Relaxed structures from a DFT study of the Lu adatom on Al-terminated L12 Al3Lu(110)

They can include metastable forms and reference structures, such as a clean host or a free molecule. Learned potentials proposed many of the starting structures, and made any amorphous part.

A slab (Al66Lu19), relaxed in r2SCAN with the first 36 atoms held:
85
Lattice="12.4798 0 0 0 11.766 0 0 0 24" pbc="T T F"
Al 2.08 1.471 6.5
Al 6.24 1.471 6.5
Al 10.4 1.471 6.5
Al 2.08 4.412 6.5
Al 6.24 4.412 6.5
Al 10.4 4.412 6.5
Al 2.08 7.354 6.5
Al 6.24 7.354 6.5
Al 10.4 7.354 6.5
Al 2.08 10.295 6.5
Al 6.24 10.295 6.5
Al 10.4 10.295 6.5
Lu 0 0 7.971
Lu 4.16 0 7.971
Lu 8.32 0 7.971
Al 0 2.942 7.971
Al 4.16 2.942 7.971
Al 8.32 2.942 7.971
Lu 0 5.883 7.971
Lu 4.16 5.883 7.971
Lu 8.32 5.883 7.971
Al 0 8.825 7.971
Al 4.16 8.825 7.971
Al 8.32 8.825 7.971
Al 2.08 1.471 9.441
Al 6.24 1.471 9.441
Al 10.4 1.471 9.441
Al 2.08 4.412 9.441
Al 6.24 4.412 9.441
Al 10.4 4.412 9.441
Al 2.08 7.354 9.441
Al 6.24 7.354 9.441
Al 10.4 7.354 9.441
Al 2.08 10.295 9.441
Al 6.24 10.295 9.441
Al 10.4 10.295 9.441
Al 12.475 0 10.947
Lu 4.149 2.938 10.944
Al 4.163 5.886 10.927
Al 8.329 5.88 10.928
Al 12.47 5.882 10.929
Al 4.157 11.761 10.938
Al 8.325 0.001 10.953
Lu 0.008 2.938 10.981
Lu 8.318 2.938 10.995
Lu 0 8.825 10.966
Lu 4.162 8.826 10.956
Lu 8.32 8.824 10.964
Al 6.217 1.486 12.435
Al 2.089 4.416 12.422
Al 10.405 4.39 12.449
Al 2.092 7.351 12.423
Al 6.235 7.364 12.431
Al 10.404 7.385 12.444
Al 6.246 10.282 12.441
Al 10.387 10.282 12.448
Al 10.405 1.487 12.468
Al 6.234 4.37 12.455
Al 2.082 10.253 12.455
Al 2.075 1.517 12.552
Lu 8.324 5.893 13.844
Lu 8.297 0.025 13.922
Al 4.1 2.921 13.857
Lu 0.004 5.883 13.856
Lu 4.179 5.862 13.87
Lu 4.164 11.736 13.864
Lu 12.478 11.738 13.872
Al 0.069 2.94 14.117
Al 0.012 8.8 14.129
Al 4.164 8.79 14.103
Al 8.332 8.836 14.129
Al 8.298 2.96 14.179
Al 2.092 7.419 15.246
Al 6.133 1.617 15.335
Al 10.491 1.575 15.308
Al 10.395 4.333 15.266
Al 2.086 4.399 15.322
Al 6.275 7.434 15.263
Al 10.405 7.423 15.262
Al 2.102 10.158 15.319
Al 6.225 10.18 15.272
Al 10.409 10.199 15.27
Al 6.321 4.444 15.368
Lu 2.038 1.465 15.917
Al 4.268 3.33 16.508

A slab (Al66Lu19), relaxed in r2SCAN with the first 36 atoms held:
85
Lattice="12.4798 0 0 0 11.766 0 0 0 24" pbc="T T F"
Al 2.08 1.471 6.5
Al 6.24 1.471 6.5
Al 10.4 1.471 6.5
Al 2.08 4.412 6.5
Al 6.24 4.412 6.5
Al 10.4 4.412 6.5
Al 2.08 7.354 6.5
Al 6.24 7.354 6.5
Al 10.4 7.354 6.5
Al 2.08 10.295 6.5
Al 6.24 10.295 6.5
Al 10.4 10.295 6.5
Lu 0 0 7.971
Lu 4.16 0 7.971
Lu 8.32 0 7.971
Al 0 2.942 7.971
Al 4.16 2.942 7.971
Al 8.32 2.942 7.971
Lu 0 5.883 7.971
Lu 4.16 5.883 7.971
Lu 8.32 5.883 7.971
Al 0 8.825 7.971
Al 4.16 8.825 7.971
Al 8.32 8.825 7.971
Al 2.08 1.471 9.441
Al 6.24 1.471 9.441
Al 10.4 1.471 9.441
Al 2.08 4.412 9.441
Al 6.24 4.412 9.441
Al 10.4 4.412 9.441
Al 2.08 7.354 9.441
Al 6.24 7.354 9.441
Al 10.4 7.354 9.441
Al 2.08 10.295 9.441
Al 6.24 10.295 9.441
Al 10.4 10.295 9.441
Al 0.003 0.002 10.932
Al 8.317 0.002 10.931
Lu 4.16 2.942 10.95
Al 0.003 5.881 10.931
Al 8.317 5.881 10.931
Lu 0.004 2.942 10.967
Lu 8.315 2.942 10.967
Al 4.16 5.888 10.954
Lu 0.005 8.825 10.969
Lu 4.16 8.825 10.967
Lu 8.315 8.825 10.969
Al 4.16 11.761 10.954
Al 10.4 1.493 12.435
Al 10.4 4.39 12.435
Al 2.091 7.362 12.447
Al 6.229 7.362 12.447
Al 10.4 7.368 12.429
Al 2.091 10.287 12.448
Al 6.229 10.287 12.447
Al 10.4 10.281 12.429
Al 2.084 1.489 12.454
Al 6.236 1.49 12.454
Al 2.084 4.394 12.454
Al 6.236 4.394 12.454
Lu 4.16 0.025 13.949
Al 4.16 2.942 13.894
Lu 4.16 5.858 13.948
Lu 8.328 5.885 13.852
Lu 12.472 5.885 13.853
Lu 8.328 11.764 13.853
Lu 12.472 11.764 13.853
Al 0.014 2.942 14.11
Al 8.306 2.942 14.11
Al 8.334 8.825 14.115
Al 12.465 8.825 14.115
Al 4.16 8.825 14.178
Al 10.4 1.571 15.272
Al 10.4 4.313 15.272
Al 2.039 7.441 15.269
Al 6.281 7.44 15.269
Al 10.4 7.435 15.264
Al 2.039 10.208 15.27
Al 6.281 10.208 15.269
Al 10.4 10.214 15.264
Al 2.02 1.538 15.395
Al 6.3 1.538 15.395
Al 2.02 4.346 15.394
Al 6.3 4.346 15.394
Lu 4.16 2.942 16.76

A slab (Al66Lu19), relaxed in r2SCAN with the first 36 atoms held:
85
Lattice="12.4798 0 0 0 11.766 0 0 0 24" pbc="T T F"
Al 2.08 1.471 6.5
Al 6.24 1.471 6.5
Al 10.4 1.471 6.5
Al 2.08 4.412 6.5
Al 6.24 4.412 6.5
Al 10.4 4.412 6.5
Al 2.08 7.354 6.5
Al 6.24 7.354 6.5
Al 10.4 7.354 6.5
Al 2.08 10.295 6.5
Al 6.24 10.295 6.5
Al 10.4 10.295 6.5
Lu 0 0 7.971
Lu 4.16 0 7.971
Lu 8.32 0 7.971
Al 0 2.942 7.971
Al 4.16 2.942 7.971
Al 8.32 2.942 7.971
Lu 0 5.883 7.971
Lu 4.16 5.883 7.971
Lu 8.32 5.883 7.971
Al 0 8.825 7.971
Al 4.16 8.825 7.971
Al 8.32 8.825 7.971
Al 2.08 1.471 9.441
Al 6.24 1.471 9.441
Al 10.4 1.471 9.441
Al 2.08 4.412 9.441
Al 6.24 4.412 9.441
Al 10.4 4.412 9.441
Al 2.08 7.354 9.441
Al 6.24 7.354 9.441
Al 10.4 7.354 9.441
Al 2.08 10.295 9.441
Al 6.24 10.295 9.441
Al 10.4 10.295 9.441
Al 4.166 0.001 10.933
Al 8.316 0.005 10.933
Lu 0.01 2.94 10.938
Al 0.005 5.88 10.904
Al -0.001 11.761 10.911
Lu 4.154 2.943 10.987
Lu 8.318 2.944 10.987
Al 4.171 5.88 10.96
Al 8.307 5.882 10.961
Lu 4.167 8.823 10.973
Lu 8.317 8.828 10.973
Lu 12.476 8.819 10.959
Al 2.076 1.467 12.436
Al 10.416 1.499 12.429
Al 2.075 10.284 12.402
Al 10.398 10.298 12.408
Al 6.239 1.511 12.464
Al 2.084 4.347 12.542
Al 6.234 4.4 12.476
Al 10.403 4.372 12.472
Al 2.085 7.39 12.457
Al 6.248 7.358 12.461
Al 10.383 7.394 12.467
Al 6.241 10.271 12.45
Lu 12.468 5.901 13.76
Lu 12.477 11.753 13.819
Lu 8.334 0.017 13.865
Lu 4.132 5.893 13.909
Lu 8.355 5.869 13.931
Lu 4.155 11.75 13.854
Al 0.036 2.916 13.963
Al 12.47 8.835 14.055
Al 4.081 2.944 14.235
Al 8.352 2.948 14.221
Al 4.144 8.826 14.165
Al 8.332 8.829 14.157
Al 2.045 10.194 15.236
Al 10.421 10.245 15.235
Al 2.056 1.465 15.297
Al 6.237 1.536 15.252
Al 10.438 1.574 15.268
Al 6.196 4.324 15.285
Al 6.24 7.449 15.276
Al 6.242 10.225 15.263
Al 2.004 7.424 15.39
Al 10.396 7.529 15.396
Al 10.698 4.322 15.452
Lu 1.764 4.393 15.982
Al 12.229 6.375 16.825

A slab (Al66Lu19), relaxed in r2SCAN with the first 36 atoms held:
85
Lattice="12.4798 0 0 0 11.766 0 0 0 24" pbc="T T F"
Al 2.08 1.471 6.5
Al 6.24 1.471 6.5
Al 10.4 1.471 6.5
Al 2.08 4.412 6.5
Al 6.24 4.412 6.5
Al 10.4 4.412 6.5
Al 2.08 7.354 6.5
Al 6.24 7.354 6.5
Al 10.4 7.354 6.5
Al 2.08 10.295 6.5
Al 6.24 10.295 6.5
Al 10.4 10.295 6.5
Lu 0 0 7.971
Lu 4.16 0 7.971
Lu 8.32 0 7.971
Al 0 2.942 7.971
Al 4.16 2.942 7.971
Al 8.32 2.942 7.971
Lu 0 5.883 7.971
Lu 4.16 5.883 7.971
Lu 8.32 5.883 7.971
Al 0 8.825 7.971
Al 4.16 8.825 7.971
Al 8.32 8.825 7.971
Al 2.08 1.471 9.441
Al 6.24 1.471 9.441
Al 10.4 1.471 9.441
Al 2.08 4.412 9.441
Al 6.24 4.412 9.441
Al 10.4 4.412 9.441
Al 2.08 7.354 9.441
Al 6.24 7.354 9.441
Al 10.4 7.354 9.441
Al 2.08 10.295 9.441
Al 6.24 10.295 9.441
Al 10.4 10.295 9.441
Al 4.16 0 10.929
Al 0.003 5.883 10.925
Al 4.16 5.883 10.916
Al 8.317 5.883 10.925
Al 8.325 0 10.955
Al 12.475 0 10.955
Lu 0 2.94 10.97
Lu 4.16 2.94 10.965
Lu 8.32 2.94 10.97
Lu 0 8.826 10.97
Lu 4.16 8.826 10.965
Lu 8.32 8.826 10.97
Al 2.075 4.404 12.42
Al 6.245 4.404 12.42
Al 10.4 4.38 12.44
Al 2.075 7.362 12.42
Al 6.245 7.362 12.42
Al 10.4 7.386 12.44
Al 2.072 1.519 12.489
Al 6.247 1.519 12.489
Al 10.4 1.478 12.454
Al 2.072 10.247 12.489
Al 6.247 10.247 12.489
Al 10.4 10.288 12.454
Lu 4.16 0 13.824
Lu 4.16 5.883 13.829
Lu 8.329 5.883 13.846
Lu 12.471 5.883 13.846
Lu 0.007 0 13.904
Lu 8.313 0 13.904
Al 0.02 2.946 14.147
Al 8.3 2.946 14.148
Al 4.16 2.952 14.085
Al 0.02 8.82 14.147
Al 4.16 8.815 14.085
Al 8.3 8.82 14.147
Al 10.4 1.576 15.275
Al 10.4 4.33 15.259
Al 2.088 4.356 15.256
Al 6.232 4.356 15.256
Al 2.088 7.41 15.256
Al 6.232 7.41 15.255
Al 10.4 7.436 15.259
Al 10.4 10.19 15.275
Al 2.096 1.622 15.408
Al 6.225 1.623 15.408
Al 2.095 10.144 15.409
Al 6.225 10.143 15.408
Lu 4.161 0 16.845

A slab (Al66Lu19), relaxed in r2SCAN with the first 36 atoms held:
85
Lattice="12.4798 0 0 0 11.766 0 0 0 24" pbc="T T F"
Al 2.08 1.471 6.5
Al 6.24 1.471 6.5
Al 10.4 1.471 6.5
Al 2.08 4.412 6.5
Al 6.24 4.412 6.5
Al 10.4 4.412 6.5
Al 2.08 7.354 6.5
Al 6.24 7.354 6.5
Al 10.4 7.354 6.5
Al 2.08 10.295 6.5
Al 6.24 10.295 6.5
Al 10.4 10.295 6.5
Lu 0 0 7.971
Lu 4.16 0 7.971
Lu 8.32 0 7.971
Al 0 2.942 7.971
Al 4.16 2.942 7.971
Al 8.32 2.942 7.971
Lu 0 5.883 7.971
Lu 4.16 5.883 7.971
Lu 8.32 5.883 7.971
Al 0 8.825 7.971
Al 4.16 8.825 7.971
Al 8.32 8.825 7.971
Al 2.08 1.471 9.441
Al 6.24 1.471 9.441
Al 10.4 1.471 9.441
Al 2.08 4.412 9.441
Al 6.24 4.412 9.441
Al 10.4 4.412 9.441
Al 2.08 7.354 9.441
Al 6.24 7.354 9.441
Al 10.4 7.354 9.441
Al 2.08 10.295 9.441
Al 6.24 10.295 9.441
Al 10.4 10.295 9.441
Al 4.163 0.004 10.921
Al 8.331 0.003 10.935
Al 12.467 0 10.93
Al 4.154 5.873 10.936
Al 12.474 5.88 10.948
Lu 4.162 8.822 10.912
Lu 0.013 2.945 10.977
Lu 4.149 2.942 10.961
Lu 8.319 2.945 10.985
Al 8.331 5.883 10.952
Lu 8.32 8.824 10.982
Lu 12.476 8.823 10.976
Al 2.09 1.461 12.449
Al 2.09 7.374 12.414
Al 6.234 7.367 12.421
Al 10.393 7.355 12.446
Al 2.092 10.287 12.398
Al 6.234 10.283 12.414
Al 10.399 10.286 12.443
Al 6.231 1.496 12.451
Al 10.403 1.508 12.461
Al 6.223 4.391 12.466
Al 10.409 4.385 12.474
Al 2.089 4.356 12.571
Al 4.157 8.836 13.764
Lu 8.307 0 13.871
Lu 0.016 5.907 13.879
Lu 4.162 5.92 13.878
Lu 8.301 5.878 13.914
Lu 4.171 11.743 13.866
Lu 0.007 11.754 13.857
Al 0.042 2.938 14.12
Al 4.126 2.931 14.076
Al 0.03 8.844 14.134
Al 8.323 2.942 14.165
Al 8.287 8.823 14.163
Al 2.08 1.471 15.32
Al 10.399 1.542 15.26
Al 6.253 1.565 15.27
Al 6.141 4.317 15.318
Al 10.473 4.332 15.298
Al 2.078 7.48 15.338
Al 6.219 7.456 15.332
Al 10.407 7.463 15.279
Al 2.091 10.231 15.3
Al 6.236 10.232 15.317
Al 10.403 10.212 15.275
Lu 2.124 4.365 15.88
Al 4.164 8.872 16.411

A slab (Al66Lu19), relaxed in r2SCAN with the first 36 atoms held:
85
Lattice="12.4798 0 0 0 11.766 0 0 0 24" pbc="T T F"
Al 2.08 1.471 6.5
Al 6.24 1.471 6.5
Al 10.4 1.471 6.5
Al 2.08 4.412 6.5
Al 6.24 4.412 6.5
Al 10.4 4.412 6.5
Al 2.08 7.354 6.5
Al 6.24 7.354 6.5
Al 10.4 7.354 6.5
Al 2.08 10.295 6.5
Al 6.24 10.295 6.5
Al 10.4 10.295 6.5
Lu 0 0 7.971
Lu 4.16 0 7.971
Lu 8.32 0 7.971
Al 0 2.942 7.971
Al 4.16 2.942 7.971
Al 8.32 2.942 7.971
Lu 0 5.883 7.971
Lu 4.16 5.883 7.971
Lu 8.32 5.883 7.971
Al 0 8.825 7.971
Al 4.16 8.825 7.971
Al 8.32 8.825 7.971
Al 2.08 1.471 9.441
Al 6.24 1.471 9.441
Al 10.4 1.471 9.441
Al 2.08 4.412 9.441
Al 6.24 4.412 9.441
Al 10.4 4.412 9.441
Al 2.08 7.354 9.441
Al 6.24 7.354 9.441
Al 10.4 7.354 9.441
Al 2.08 10.295 9.441
Al 6.24 10.295 9.441
Al 10.4 10.295 9.441
Al 4.173 0 10.93
Al 8.309 0.003 10.935
Al 12.477 0.004 10.921
Al 0.006 5.873 10.936
Al 4.166 5.88 10.949
Lu 12.477 8.822 10.912
Lu 0.011 2.943 10.961
Lu 4.147 2.945 10.977
Lu 8.32 2.945 10.985
Al 8.309 5.883 10.952
Lu 4.164 8.823 10.976
Lu 8.32 8.824 10.982
Al 2.07 1.461 12.449
Al 2.07 7.374 12.415
Al 6.247 7.355 12.446
Al 10.406 7.367 12.421
Al 2.068 10.287 12.397
Al 6.241 10.286 12.443
Al 10.405 10.284 12.414
Al 6.237 1.508 12.46
Al 10.409 1.496 12.45
Al 6.231 4.385 12.474
Al 10.417 4.391 12.466
Al 2.071 4.356 12.571
Al 0.002 8.837 13.764
Lu 8.332 0 13.87
Lu 4.145 5.907 13.88
Lu 8.338 5.878 13.915
Lu 12.477 5.92 13.879
Lu 12.469 11.743 13.865
Lu 4.153 11.754 13.857
Al 0.034 2.931 14.076
Al 4.118 2.938 14.12
Al 4.13 8.845 14.135
Al 8.316 2.941 14.165
Al 8.353 8.824 14.163
Al 2.08 1.471 15.321
Al 6.24 1.541 15.26
Al 10.387 1.563 15.27
Al 6.167 4.331 15.298
Al 10.498 4.316 15.319
Al 2.082 7.48 15.339
Al 6.233 7.464 15.28
Al 10.42 7.457 15.332
Al 2.069 10.231 15.3
Al 6.237 10.214 15.275
Al 10.404 10.233 15.317
Lu 2.036 4.365 15.882
Al 12.476 8.871 16.409

A slab (Al66Lu19), relaxed in r2SCAN with the first 36 atoms held:
85
Lattice="12.4798 0 0 0 11.766 0 0 0 24" pbc="T T F"
Al 2.08 1.471 6.5
Al 6.24 1.471 6.5
Al 10.4 1.471 6.5
Al 2.08 4.412 6.5
Al 6.24 4.412 6.5
Al 10.4 4.412 6.5
Al 2.08 7.354 6.5
Al 6.24 7.354 6.5
Al 10.4 7.354 6.5
Al 2.08 10.295 6.5
Al 6.24 10.295 6.5
Al 10.4 10.295 6.5
Lu 0 0 7.971
Lu 4.16 0 7.971
Lu 8.32 0 7.971
Al 0 2.942 7.971
Al 4.16 2.942 7.971
Al 8.32 2.942 7.971
Lu 0 5.883 7.971
Lu 4.16 5.883 7.971
Lu 8.32 5.883 7.971
Al 0 8.825 7.971
Al 4.16 8.825 7.971
Al 8.32 8.825 7.971
Al 2.08 1.471 9.441
Al 6.24 1.471 9.441
Al 10.4 1.471 9.441
Al 2.08 4.412 9.441
Al 6.24 4.412 9.441
Al 10.4 4.412 9.441
Al 2.08 7.354 9.441
Al 6.24 7.354 9.441
Al 10.4 7.354 9.441
Al 2.08 10.295 9.441
Al 6.24 10.295 9.441
Al 10.4 10.295 9.441
Al 0.003 5.885 10.931
Al 8.317 5.885 10.931
Lu 4.16 8.825 10.95
Al 0.003 11.764 10.931
Al 8.317 11.764 10.931
Al 4.16 0.005 10.954
Lu 0.005 2.941 10.968
Lu 4.16 2.941 10.967
Lu 8.315 2.941 10.968
Al 4.16 5.878 10.954
Lu 0.004 8.825 10.967
Lu 8.315 8.825 10.967
Al 2.09 1.479 12.447
Al 6.23 1.479 12.447
Al 10.4 1.485 12.429
Al 2.09 4.404 12.447
Al 6.229 4.404 12.447
Al 10.4 4.398 12.429
Al 10.4 7.377 12.435
Al 10.4 10.273 12.435
Al 2.084 7.372 12.454
Al 6.236 7.372 12.454
Al 2.084 10.277 12.454
Al 6.236 10.277 12.454
Lu 8.328 0.002 13.853
Lu 12.472 0.002 13.853
Lu 4.16 5.908 13.948
Lu 8.328 5.881 13.853
Lu 12.472 5.881 13.853
Al 4.16 8.825 13.894
Lu 4.16 11.741 13.948
Al 8.334 2.941 14.114
Al 12.465 2.941 14.114
Al 0.014 8.825 14.11
Al 8.306 8.825 14.11
Al 4.16 2.941 14.178
Al 2.039 1.557 15.269
Al 6.281 1.557 15.269
Al 10.4 1.553 15.265
Al 2.039 4.325 15.269
Al 6.281 4.325 15.269
Al 10.4 4.33 15.264
Al 10.4 7.453 15.272
Al 10.4 10.195 15.273
Al 2.02 7.42 15.395
Al 6.3 7.421 15.395
Al 2.02 10.229 15.395
Al 6.3 10.229 15.394
Lu 4.16 8.824 16.759
